Relaxed structures: Pnnm OsP2(101) on Fd-3m Ge(100)

1 cell of OsP2(101) on 2 of Ge(100), with [010] along [001]; the film is strained by −3.6% and −4.0% in the plane and +0.3% along its normal. The learned potential PET-MAD placed the film on the substrate, for up to three pairs of terminations. DFT then relaxed up to 6 Å on each side of the interface, with the rest of the substrate held and the rest of the film rigid, and the same atoms of each slab alone.

The interface (32 Ge, 4 H, 18 Os and 36 P atoms), relaxed in r2SCAN+rVV10:
90
Lattice="4.0008 4.0008 0 -4.0008 4.0008 0 0 0 60.48" pbc="T T F"
H -1.188 2.007 7.627
H 1.194 2.016 7.622
H -1.188 6.008 7.627
H 1.194 6.016 7.622
Ge 0.005 2.009 8.567
Ge 0.005 6.01 8.567
Ge 0.003 0.008 9.944
Ge 0.003 4.009 9.944
Ge -1.997 4.005 11.353
Ge 2.004 4.005 11.353
Ge -2 2.005 12.774
Ge 2.001 2.005 12.774
Ge 0 2 14.191
Ge 0 6.001 14.191
Ge 0 0 15.605
Ge 0 4.001 15.605
Ge -2 4.001 17.02
Ge 2 4.001 17.02
Ge -2 2 18.434
Ge 2 2 18.434
Ge 0 2 19.849
Ge 0 6.001 19.849
Ge 0 0 21.263
Ge 0 4.001 21.263
Ge -2 4.001 22.678
Ge 2 4.001 22.678
Ge -2 2 24.092
Ge 2 2 24.092
Ge 0.002 6.015 25.448
Ge -0.002 2.011 25.557
Ge 0.002 4.098 26.922
Ge -0.002 7.937 26.932
Ge 1.995 4.013 28.347
Ge -1.993 3.998 28.354
Ge -1.308 2.009 29.674
Ge 1.267 2.022 29.682
P 0.925 3.978 31.819
P -0.091 6.933 31.8
Os 1.885 5.947 32.096
Os 1.924 2.012 32.178
P -1.128 3.975 32.415
P -0.081 0.976 32.507
P 1.898 2.99 34.279
P 0.892 5.98 34.268
Os -1.083 4.961 34.703
Os 2.914 4.973 34.699
P -0.072 2.945 35.146
P -3.063 3.951 35.145
P 1.901 4.989 36.843
P -1.109 5.988 36.836
Os -0.081 3.966 37.277
Os 3.92 3.966 37.277
P 0.945 1.942 37.718
P -2.062 2.949 37.712
P 2.898 3.992 39.391
P -0.112 4.991 39.383
Os 0.916 2.969 39.825
Os 0.916 6.969 39.825
P -1.065 1.952 40.26
P -2.059 4.946 40.265
P 0.885 3.994 41.931
P -0.106 6.995 41.938
Os 1.913 1.972 42.372
Os 1.913 5.972 42.373
P -0.069 0.955 42.807
P -1.062 3.949 42.813
P 1.882 2.997 44.479
P 0.891 5.998 44.486
Os -1.091 4.976 44.92
Os 2.91 4.975 44.92
P -0.065 2.952 45.361
P -3.072 3.959 45.355
P 1.888 5.002 47.033
P -1.122 6.001 47.026
Os -0.094 3.979 47.467
Os 3.907 3.978 47.468
P 0.932 1.955 47.908
P -2.075 2.962 47.902
P 2.872 4.011 49.576
P -0.124 5.014 49.574
Os 0.885 3.009 49.98
Os 0.876 7.005 49.983
P -1.094 1.983 50.433
P -2.093 4.98 50.436
P 0.956 3.962 52.315
P -0.073 6.935 52.319
Os -2.093 5.893 52.456
Os 1.997 5.985 52.453
P -0.08 0.969 52.981
P -1.077 3.97 52.989

The strained slab of Pnnm OsP2(101) alone (18 Os and 36 P atoms), relaxed in r2SCAN+rVV10:
54
Lattice="4.0008 4.0008 0 -4.0008 4.0008 0 0 0 34.56" pbc="T T F"
P -0.17 7.175 6.538
P 0.815 4.156 6.554
Os 1.839 2.235 7.096
Os 1.75 6.15 7.093
P -0.172 1.175 7.363
P -1.19 4.157 7.368
P 1.867 3.127 9.15
P 0.859 6.118 9.149
Os -1.118 5.09 9.626
Os 2.896 5.103 9.628
P -0.097 3.082 10.055
P -3.098 4.082 10.052
P -1.147 6.127 11.745
P 1.863 5.127 11.752
Os -0.119 4.105 12.186
Os 3.881 4.104 12.186
P 0.907 2.081 12.627
P -2.101 3.088 12.621
P 2.86 4.13 14.299
P -0.15 5.13 14.292
Os 0.878 3.108 14.733
Os 0.878 7.108 14.734
P -1.104 2.091 15.168
P -2.097 5.085 15.174
P 0.847 4.133 16.84
P -0.144 7.134 16.847
Os 1.875 2.111 17.281
Os 1.875 6.111 17.281
P -0.107 1.094 17.716
P -1.1 4.088 17.722
P 1.844 3.136 19.387
P 0.853 6.137 19.394
Os -1.129 5.115 19.828
Os 2.872 5.114 19.829
P -0.103 3.091 20.269
P -3.111 4.098 20.263
P 1.85 5.14 21.942
P -1.16 6.14 21.935
Os -0.132 4.118 22.376
Os 3.869 4.117 22.376
P 0.894 2.094 22.817
P -2.113 3.101 22.811
P 2.834 4.15 24.484
P -0.162 5.153 24.483
Os 0.847 3.148 24.888
Os 0.838 7.143 24.891
P -1.132 2.122 25.342
P -2.131 5.119 25.345
P 0.918 4.101 27.224
P -0.111 7.074 27.228
Os 1.87 2.031 27.364
Os -2.042 2.123 27.361
P -0.118 1.107 27.89
P -1.115 4.109 27.898
